Relaxed structures from a DFT study of SiI3 adsorbed on Si-terminated C49-TiSi2(021) (axes a < c < b)

They can include metastable forms and reference structures, such as a clean host or a free molecule. Learned potentials proposed many of the starting structures, and made any amorphous part.

A slab (I3Si61Ti30), relaxed in rev-vdW-DF2 with the first 50 atoms held:
94
Lattice="11.7086 0 0 -1.6479 11.592 0 0 0 25" pbc="T T F"
Si 1.822 2.099 6
Si 10.859 4.418 6
Si 8.188 6.736 6
Si 5.517 9.055 6
Si 2.845 11.373 6
Si 8.806 2.053 6.371
Si 6.135 4.371 6.371
Si 3.464 6.689 6.371
Si 0.793 9.008 6.371
Si 9.83 11.326 6.371
Ti 7.108 0.096 7.026
Ti 4.437 2.414 7.026
Ti 1.766 4.732 7.026
Ti -0.906 7.051 7.026
Ti 8.132 9.369 7.026
Ti 11.299 2.226 7.299
Ti 8.627 4.544 7.299
Ti 5.956 6.863 7.299
Ti 3.285 9.181 7.299
Ti 0.614 11.499 7.299
Si 9.6 0.269 7.954
Si 6.929 2.587 7.954
Si 4.258 4.906 7.954
Si 1.586 7.224 7.954
Si -1.085 9.543 7.954
Si 4.876 0.222 8.325
Si 2.205 2.541 8.325
Si -0.466 4.859 8.325
Si 8.571 7.177 8.325
Si 5.9 9.496 8.325
Si 0.732 0.844 9.162
Si 9.77 3.162 9.162
Si 7.098 5.481 9.162
Si 4.427 7.799 9.162
Si 1.756 10.117 9.162
Si 7.717 0.797 9.533
Si 5.045 3.115 9.533
Si 2.374 5.434 9.533
Si -0.297 7.752 9.533
Si 8.74 10.07 9.533
Ti 3.347 1.158 10.188
Ti 0.676 3.477 10.188
Ti 9.713 5.795 10.188
Ti 7.042 8.114 10.188
Ti 4.371 10.432 10.188
Ti 10.209 0.97 10.46
Ti 7.538 3.289 10.46
Ti 4.866 5.607 10.46
Ti 2.195 7.926 10.46
Ti -0.476 10.244 10.46
Si 5.847 1.338 11.13
Si 3.17 3.667 11.149
Si 0.514 5.981 11.141
Si 9.538 8.292 11.129
Si 6.867 10.611 11.138
Si 1.119 1.286 11.483
Si 10.173 3.643 11.505
Si 7.526 5.94 11.484
Si 4.815 8.245 11.489
Si 2.147 10.597 11.485
Si 8.696 1.943 12.314
Si 6.034 4.261 12.311
Si 0.694 8.87 12.315
Si 9.726 11.2 12.322
Si 3.44 6.669 12.601
Si 3.96 1.825 12.807
Si 1.238 4.15 12.795
Si 10.291 6.464 12.778
Si 7.646 8.791 12.794
Si 4.954 11.123 12.793
Ti 11.21 2.159 13.289
Ti 8.567 4.487 13.328
Ti 6.044 6.799 13.309
Ti 3.206 9.246 13.312
Ti 0.569 11.413 13.319
Ti 6.459 2.066 13.609
Ti 3.789 4.348 13.591
Ti 1.079 6.639 13.646
Ti 10.174 9.006 13.61
Ti 7.493 11.333 13.611
Si 2.005 2.298 14.198
Si 4.804 0.148 14.35
Si -0.639 4.736 14.304
Si 8.533 7.092 14.34
Si 5.865 9.455 14.413
Si 8.876 2.15 14.63
Si 6.179 4.493 14.623
Si 0.896 9.068 14.626
Si 9.927 11.428 14.636
Si 4.347 7.674 14.967
I 2.561 5.538 16.047
Si 1.905 2.958 16.43
I -0.193 2.593 17.739
I 3.792 2.168 17.826

A slab (I3Si61Ti30), relaxed in rev-vdW-DF2 with the first 50 atoms held:
94
Lattice="11.7086 0 0 -1.6479 11.592 0 0 0 25" pbc="T T F"
Si 1.822 2.099 6
Si 10.859 4.418 6
Si 8.188 6.736 6
Si 5.517 9.055 6
Si 2.845 11.373 6
Si 8.806 2.053 6.371
Si 6.135 4.371 6.371
Si 3.464 6.689 6.371
Si 0.793 9.008 6.371
Si 9.83 11.326 6.371
Ti 7.108 0.096 7.026
Ti 4.437 2.414 7.026
Ti 1.766 4.732 7.026
Ti -0.906 7.051 7.026
Ti 8.132 9.369 7.026
Ti 11.299 2.226 7.299
Ti 8.627 4.544 7.299
Ti 5.956 6.863 7.299
Ti 3.285 9.181 7.299
Ti 0.614 11.499 7.299
Si 9.6 0.269 7.954
Si 6.929 2.587 7.954
Si 4.258 4.906 7.954
Si 1.586 7.224 7.954
Si -1.085 9.543 7.954
Si 4.876 0.222 8.325
Si 2.205 2.541 8.325
Si -0.466 4.859 8.325
Si 8.571 7.177 8.325
Si 5.9 9.496 8.325
Si 0.732 0.844 9.162
Si 9.77 3.162 9.162
Si 7.098 5.481 9.162
Si 4.427 7.799 9.162
Si 1.756 10.117 9.162
Si 7.717 0.797 9.533
Si 5.045 3.115 9.533
Si 2.374 5.434 9.533
Si -0.297 7.752 9.533
Si 8.74 10.07 9.533
Ti 3.347 1.158 10.188
Ti 0.676 3.477 10.188
Ti 9.713 5.795 10.188
Ti 7.042 8.114 10.188
Ti 4.371 10.432 10.188
Ti 10.209 0.97 10.46
Ti 7.538 3.289 10.46
Ti 4.866 5.607 10.46
Ti 2.195 7.926 10.46
Ti -0.476 10.244 10.46
Si 5.844 1.34 11.131
Si 3.173 3.67 11.139
Si 0.516 5.976 11.139
Si 9.541 8.293 11.131
Si 6.869 10.613 11.142
Si 1.149 1.318 11.508
Si 10.181 3.641 11.508
Si 7.522 5.933 11.476
Si 4.815 8.246 11.505
Si 2.144 10.6 11.477
Si 8.708 1.952 12.32
Si 6.022 4.26 12.325
Si 0.699 8.88 12.325
Si 9.745 11.214 12.32
Si 3.413 6.63 12.549
Si 3.93 1.833 12.784
Si 1.243 4.13 12.77
Si 10.299 6.468 12.784
Si 7.645 8.794 12.799
Si 4.959 11.126 12.799
Ti 11.243 2.161 13.316
Ti 8.563 4.5 13.32
Ti 6.042 6.793 13.293
Ti 3.204 9.256 13.292
Ti 0.578 11.429 13.32
Ti 6.465 2.073 13.614
Ti 3.76 4.326 13.646
Ti 1.083 6.649 13.645
Ti 10.18 9.01 13.614
Ti 7.516 11.357 13.604
Si 4.785 0.17 14.332
Si 2.074 2.362 14.279
Si -0.626 4.704 14.278
Si 8.532 7.08 14.332
Si 5.927 9.529 14.461
Si 8.882 2.166 14.637
Si 6.188 4.499 14.642
Si 0.913 9.075 14.642
Si 9.932 11.416 14.637
Si 4.445 7.818 14.92
I 2.29 5.338 16.055
Si 3.875 7.179 17.05
I 5.569 6.022 18.414
I 2.473 8.699 18.392

A slab (I3Si61Ti30), relaxed in rev-vdW-DF2 with the first 50 atoms held:
94
Lattice="11.7086 0 0 -1.6479 11.592 0 0 0 25" pbc="T T F"
Si 1.822 2.099 6
Si 10.859 4.418 6
Si 8.188 6.736 6
Si 5.517 9.055 6
Si 2.845 11.373 6
Si 8.806 2.053 6.371
Si 6.135 4.371 6.371
Si 3.464 6.689 6.371
Si 0.793 9.008 6.371
Si 9.83 11.326 6.371
Ti 7.108 0.096 7.026
Ti 4.437 2.414 7.026
Ti 1.766 4.732 7.026
Ti -0.906 7.051 7.026
Ti 8.132 9.369 7.026
Ti 11.299 2.226 7.299
Ti 8.627 4.544 7.299
Ti 5.956 6.863 7.299
Ti 3.285 9.181 7.299
Ti 0.614 11.499 7.299
Si 9.6 0.269 7.954
Si 6.929 2.587 7.954
Si 4.258 4.906 7.954
Si 1.586 7.224 7.954
Si -1.085 9.543 7.954
Si 4.876 0.222 8.325
Si 2.205 2.541 8.325
Si -0.466 4.859 8.325
Si 8.571 7.177 8.325
Si 5.9 9.496 8.325
Si 0.732 0.844 9.162
Si 9.77 3.162 9.162
Si 7.098 5.481 9.162
Si 4.427 7.799 9.162
Si 1.756 10.117 9.162
Si 7.717 0.797 9.533
Si 5.045 3.115 9.533
Si 2.374 5.434 9.533
Si -0.297 7.752 9.533
Si 8.74 10.07 9.533
Ti 3.347 1.158 10.188
Ti 0.676 3.477 10.188
Ti 9.713 5.795 10.188
Ti 7.042 8.114 10.188
Ti 4.371 10.432 10.188
Ti 10.209 0.97 10.46
Ti 7.538 3.289 10.46
Ti 4.866 5.607 10.46
Ti 2.195 7.926 10.46
Ti -0.476 10.244 10.46
Si 5.853 1.332 11.127
Si 3.185 3.657 11.134
Si 0.495 5.982 11.132
Si 9.534 8.29 11.131
Si 6.863 10.605 11.134
Si 1.111 1.268 11.486
Si 10.136 3.609 11.48
Si 7.497 5.948 11.508
Si 4.843 8.272 11.509
Si 2.174 10.577 11.498
Si 8.678 1.925 12.319
Si 6.019 4.255 12.331
Si 3.372 6.579 12.317
Si 0.696 8.882 12.305
Si 9.709 11.175 12.319
Si 3.973 1.802 12.807
Si 1.265 4.184 12.789
Si 10.272 6.504 12.818
Si 7.614 8.77 12.812
Si 4.947 11.089 12.812
Ti 11.204 2.142 13.282
Ti 8.559 4.49 13.344
Ti 5.901 6.801 13.344
Ti 3.239 9.125 13.328
Ti 0.577 11.389 13.309
Ti 6.455 2.044 13.617
Ti 3.768 4.367 13.631
Ti 1.128 6.704 13.577
Ti 10.158 8.995 13.614
Ti 7.479 11.315 13.615
Si 1.95 2.227 14.073
Si -0.641 4.642 14.226
Si 4.798 0.095 14.372
Si 8.478 7.085 14.38
Si 5.815 9.396 14.368
Si 8.888 2.14 14.643
Si 6.233 4.472 14.644
Si 3.539 6.822 14.624
Si 0.874 9.098 14.621
Si 9.905 11.417 14.639
I 2.853 3.44 16.307
Si 0.237 4.461 16.382
I 0.619 6.53 17.71
I 10.77 2.828 17.858

A slab (I3Si61Ti30), relaxed in rev-vdW-DF2 with the first 50 atoms held:
94
Lattice="11.7086 0 0 -1.6479 11.592 0 0 0 25" pbc="T T F"
Si 1.822 2.099 6
Si 10.859 4.418 6
Si 8.188 6.736 6
Si 5.517 9.055 6
Si 2.845 11.373 6
Si 8.806 2.053 6.371
Si 6.135 4.371 6.371
Si 3.464 6.689 6.371
Si 0.793 9.008 6.371
Si 9.83 11.326 6.371
Ti 7.108 0.096 7.026
Ti 4.437 2.414 7.026
Ti 1.766 4.732 7.026
Ti -0.906 7.051 7.026
Ti 8.132 9.369 7.026
Ti 11.299 2.226 7.299
Ti 8.627 4.544 7.299
Ti 5.956 6.863 7.299
Ti 3.285 9.181 7.299
Ti 0.614 11.499 7.299
Si 9.6 0.269 7.954
Si 6.929 2.587 7.954
Si 4.258 4.906 7.954
Si 1.586 7.224 7.954
Si -1.085 9.543 7.954
Si 4.876 0.222 8.325
Si 2.205 2.541 8.325
Si -0.466 4.859 8.325
Si 8.571 7.177 8.325
Si 5.9 9.496 8.325
Si 0.732 0.844 9.162
Si 9.77 3.162 9.162
Si 7.098 5.481 9.162
Si 4.427 7.799 9.162
Si 1.756 10.117 9.162
Si 7.717 0.797 9.533
Si 5.045 3.115 9.533
Si 2.374 5.434 9.533
Si -0.297 7.752 9.533
Si 8.74 10.07 9.533
Ti 3.347 1.158 10.188
Ti 0.676 3.477 10.188
Ti 9.713 5.795 10.188
Ti 7.042 8.114 10.188
Ti 4.371 10.432 10.188
Ti 10.209 0.97 10.46
Ti 7.538 3.289 10.46
Ti 4.866 5.607 10.46
Ti 2.195 7.926 10.46
Ti -0.476 10.244 10.46
Si 5.846 1.339 11.134
Si 3.171 3.655 11.131
Si 0.501 5.972 11.131
Si 9.54 8.295 11.134
Si 6.87 10.614 11.181
Si 1.139 1.317 11.51
Si 10.181 3.632 11.51
Si 7.514 5.954 11.501
Si 4.81 8.24 11.482
Si 2.165 10.595 11.501
Si 8.709 1.933 12.321
Si 6.041 4.251 12.316
Si 3.356 6.565 12.323
Si 0.687 8.897 12.316
Si 9.725 11.213 12.321
Si 3.92 1.834 12.797
Si 1.253 4.142 12.802
Si 10.302 6.457 12.796
Si 7.65 8.768 12.876
Si 4.933 11.127 12.876
Ti 11.252 2.172 13.343
Ti 8.575 4.5 13.32
Ti 5.906 6.771 13.296
Ti 3.201 9.119 13.296
Ti 0.577 11.441 13.32
Ti 6.458 2.052 13.618
Ti 3.787 4.368 13.61
Ti 1.12 6.682 13.609
Ti 10.16 9.001 13.618
Ti 7.508 11.349 13.701
Si 5.679 9.242 14.235
Si 4.744 0.158 14.373
Si 2.122 2.452 14.364
Si -0.542 4.764 14.364
Si 8.527 7.037 14.373
Si 8.884 2.214 14.621
Si 6.211 4.471 14.631
Si 3.557 6.797 14.637
Si 0.881 9.097 14.631
Si 9.979 11.425 14.621
Si 5.749 9.318 16.577
I 7.363 11.185 17.054
I 6.585 7.258 17.688
I 3.589 9.845 17.689

A slab (I3Si61Ti30), relaxed in rev-vdW-DF2 with the first 50 atoms held:
94
Lattice="11.7086 0 0 -1.6479 11.592 0 0 0 25" pbc="T T F"
Si 1.822 2.099 6
Si 10.859 4.418 6
Si 8.188 6.736 6
Si 5.517 9.055 6
Si 2.845 11.373 6
Si 8.806 2.053 6.371
Si 6.135 4.371 6.371
Si 3.464 6.689 6.371
Si 0.793 9.008 6.371
Si 9.83 11.326 6.371
Ti 7.108 0.096 7.026
Ti 4.437 2.414 7.026
Ti 1.766 4.732 7.026
Ti -0.906 7.051 7.026
Ti 8.132 9.369 7.026
Ti 11.299 2.226 7.299
Ti 8.627 4.544 7.299
Ti 5.956 6.863 7.299
Ti 3.285 9.181 7.299
Ti 0.614 11.499 7.299
Si 9.6 0.269 7.954
Si 6.929 2.587 7.954
Si 4.258 4.906 7.954
Si 1.586 7.224 7.954
Si -1.085 9.543 7.954
Si 4.876 0.222 8.325
Si 2.205 2.541 8.325
Si -0.466 4.859 8.325
Si 8.571 7.177 8.325
Si 5.9 9.496 8.325
Si 0.732 0.844 9.162
Si 9.77 3.162 9.162
Si 7.098 5.481 9.162
Si 4.427 7.799 9.162
Si 1.756 10.117 9.162
Si 7.717 0.797 9.533
Si 5.045 3.115 9.533
Si 2.374 5.434 9.533
Si -0.297 7.752 9.533
Si 8.74 10.07 9.533
Ti 3.347 1.158 10.188
Ti 0.676 3.477 10.188
Ti 9.713 5.795 10.188
Ti 7.042 8.114 10.188
Ti 4.371 10.432 10.188
Ti 10.209 0.97 10.46
Ti 7.538 3.289 10.46
Ti 4.866 5.607 10.46
Ti 2.195 7.926 10.46
Ti -0.476 10.244 10.46
Si 5.847 1.339 11.132
Si 0.502 5.978 11.132
Si 9.537 8.293 11.13
Si 6.868 10.609 11.13
Si 3.174 3.658 11.167
Si 1.117 1.287 11.485
Si 10.18 3.639 11.506
Si 7.509 5.958 11.512
Si 4.841 8.273 11.512
Si 2.171 10.591 11.506
Si 8.702 1.943 12.318
Si 6.039 4.26 12.318
Si 3.368 6.578 12.318
Si 0.699 8.889 12.318
Si 9.723 11.203 12.324
Si 10.285 6.472 12.794
Si 7.619 8.778 12.805
Si 4.96 11.093 12.794
Si 3.957 1.811 12.864
Si 1.236 4.173 12.864
Ti 11.221 2.163 13.307
Ti 8.587 4.487 13.328
Ti 5.909 6.809 13.344
Ti 3.233 9.133 13.328
Ti 0.563 11.414 13.307
Ti 6.461 2.045 13.618
Ti 3.812 4.393 13.643
Ti 1.115 6.685 13.618
Ti 10.153 9.003 13.61
Ti 7.485 11.319 13.61
Si 2.013 2.319 14.238
Si 4.833 0.082 14.369
Si -0.599 4.796 14.369
Si 8.489 7.087 14.364
Si 5.822 9.402 14.364
Si 8.891 2.141 14.635
Si 6.256 4.464 14.625
Si 3.539 6.822 14.625
Si 0.869 9.104 14.635
Si 9.917 11.426 14.639
Si 2.114 2.435 16.587
I 3.676 4.235 17.338
I 2.882 0.307 17.624
I -0.102 2.897 17.624

A slab (I3Si61Ti30), relaxed in rev-vdW-DF2 with the first 50 atoms held:
94
Lattice="11.7086 0 0 -1.6479 11.592 0 0 0 25" pbc="T T F"
Si 1.822 2.099 6
Si 10.859 4.418 6
Si 8.188 6.736 6
Si 5.517 9.055 6
Si 2.845 11.373 6
Si 8.806 2.053 6.371
Si 6.135 4.371 6.371
Si 3.464 6.689 6.371
Si 0.793 9.008 6.371
Si 9.83 11.326 6.371
Ti 7.108 0.096 7.026
Ti 4.437 2.414 7.026
Ti 1.766 4.732 7.026
Ti -0.906 7.051 7.026
Ti 8.132 9.369 7.026
Ti 11.299 2.226 7.299
Ti 8.627 4.544 7.299
Ti 5.956 6.863 7.299
Ti 3.285 9.181 7.299
Ti 0.614 11.499 7.299
Si 9.6 0.269 7.954
Si 6.929 2.587 7.954
Si 4.258 4.906 7.954
Si 1.586 7.224 7.954
Si -1.085 9.543 7.954
Si 4.876 0.222 8.325
Si 2.205 2.541 8.325
Si -0.466 4.859 8.325
Si 8.571 7.177 8.325
Si 5.9 9.496 8.325
Si 0.732 0.844 9.162
Si 9.77 3.162 9.162
Si 7.098 5.481 9.162
Si 4.427 7.799 9.162
Si 1.756 10.117 9.162
Si 7.717 0.797 9.533
Si 5.045 3.115 9.533
Si 2.374 5.434 9.533
Si -0.297 7.752 9.533
Si 8.74 10.07 9.533
Ti 3.347 1.158 10.188
Ti 0.676 3.477 10.188
Ti 9.713 5.795 10.188
Ti 7.042 8.114 10.188
Ti 4.371 10.432 10.188
Ti 10.209 0.97 10.46
Ti 7.538 3.289 10.46
Ti 4.866 5.607 10.46
Ti 2.195 7.926 10.46
Ti -0.476 10.244 10.46
Si 5.858 1.351 11.137
Si 3.161 3.659 11.122
Si 0.493 5.966 11.143
Si 9.539 8.294 11.117
Si 6.878 10.631 11.142
Si 1.146 1.303 11.458
Si 10.128 3.584 11.493
Si 7.503 5.941 11.485
Si 4.808 8.228 11.474
Si 2.128 10.55 11.471
Si 6.038 4.228 12.323
Si 3.351 6.536 12.307
Si 0.669 8.871 12.312
Si 9.707 11.204 12.294
Si 8.742 2.008 12.657
Si 3.878 1.834 12.78
Si 1.247 4.148 12.802
Si 10.282 6.494 12.772
Si 7.65 8.78 12.787
Si 4.977 11.136 12.825
Ti 11.36 2.141 13.266
Ti 8.576 4.595 13.335
Ti 5.921 6.788 13.288
Ti 3.213 9.075 13.287
Ti 0.496 11.439 13.259
Ti 3.793 4.356 13.597
Ti 1.138 6.702 13.607
Ti 10.162 9.024 13.595
Ti 7.515 11.267 13.626
Ti 6.333 2.048 13.688
Si 2.916 11.494 14.136
Si 5.67 9.213 14.164
Si 2.11 2.448 14.328
Si -0.527 4.904 14.419
Si 8.493 7.113 14.356
Si 3.557 6.774 14.623
Si 0.889 9.125 14.626
Si 9.933 11.443 14.602
Si 6.178 4.584 14.653
Si 9.993 3.015 15.111
Si 7.774 2.988 15.556
I 6.702 10.322 16.236
I 5.106 1.036 16.315
I 7.319 3.852 17.891

A slab (I3Si61Ti30), relaxed in rev-vdW-DF2 with the first 50 atoms held:
94
Lattice="11.7086 0 0 -1.6479 11.592 0 0 0 25" pbc="T T F"
Si 1.822 2.099 6
Si 10.859 4.418 6
Si 8.188 6.736 6
Si 5.517 9.055 6
Si 2.845 11.373 6
Si 8.806 2.053 6.371
Si 6.135 4.371 6.371
Si 3.464 6.689 6.371
Si 0.793 9.008 6.371
Si 9.83 11.326 6.371
Ti 7.108 0.096 7.026
Ti 4.437 2.414 7.026
Ti 1.766 4.732 7.026
Ti -0.906 7.051 7.026
Ti 8.132 9.369 7.026
Ti 11.299 2.226 7.299
Ti 8.627 4.544 7.299
Ti 5.956 6.863 7.299
Ti 3.285 9.181 7.299
Ti 0.614 11.499 7.299
Si 9.6 0.269 7.954
Si 6.929 2.587 7.954
Si 4.258 4.906 7.954
Si 1.586 7.224 7.954
Si -1.085 9.543 7.954
Si 4.876 0.222 8.325
Si 2.205 2.541 8.325
Si -0.466 4.859 8.325
Si 8.571 7.177 8.325
Si 5.9 9.496 8.325
Si 0.732 0.844 9.162
Si 9.77 3.162 9.162
Si 7.098 5.481 9.162
Si 4.427 7.799 9.162
Si 1.756 10.117 9.162
Si 7.717 0.797 9.533
Si 5.045 3.115 9.533
Si 2.374 5.434 9.533
Si -0.297 7.752 9.533
Si 8.74 10.07 9.533
Ti 3.347 1.158 10.188
Ti 0.676 3.477 10.188
Ti 9.713 5.795 10.188
Ti 7.042 8.114 10.188
Ti 4.371 10.432 10.188
Ti 10.209 0.97 10.46
Ti 7.538 3.289 10.46
Ti 4.866 5.607 10.46
Ti 2.195 7.926 10.46
Ti -0.476 10.244 10.46
Si 3.17 3.658 11.141
Si 0.504 5.978 11.138
Si 9.54 8.293 11.135
Si 6.87 10.621 11.147
Si 5.854 1.338 11.156
Si 1.159 1.298 11.482
Si 10.163 3.617 11.492
Si 7.486 5.973 11.48
Si 4.843 8.269 11.509
Si 2.146 10.568 11.494
Si 6.038 4.252 12.318
Si 3.368 6.565 12.316
Si 0.684 8.886 12.31
Si 9.714 11.209 12.314
Si 8.776 2.009 12.549
Si 3.933 1.824 12.832
Si 1.271 4.159 12.803
Si 10.298 6.482 12.801
Si 7.618 8.782 12.802
Si 4.934 11.083 12.811
Ti 11.376 2.149 13.303
Ti 8.54 4.617 13.289
Ti 5.908 6.795 13.327
Ti 3.219 9.089 13.291
Ti 0.543 11.434 13.297
Ti 6.457 2.031 13.625
Ti 3.806 4.362 13.616
Ti 1.115 6.714 13.614
Ti 10.178 9.017 13.614
Ti 7.451 11.288 13.646
Si 4.666 0.002 14.281
Si 2.127 2.449 14.335
Si 8.502 7.122 14.348
Si 5.784 9.316 14.318
Si -0.525 4.796 14.409
Si 6.257 4.44 14.628
Si 3.539 6.776 14.631
Si 9.892 11.429 14.625
Si 0.863 9.102 14.699
Si 9.557 2.956 14.865
I 7.888 1.026 15.965
Si 3.454 11.49 16.657
I 1.421 9.698 17.303
I 3.992 2.065 17.445
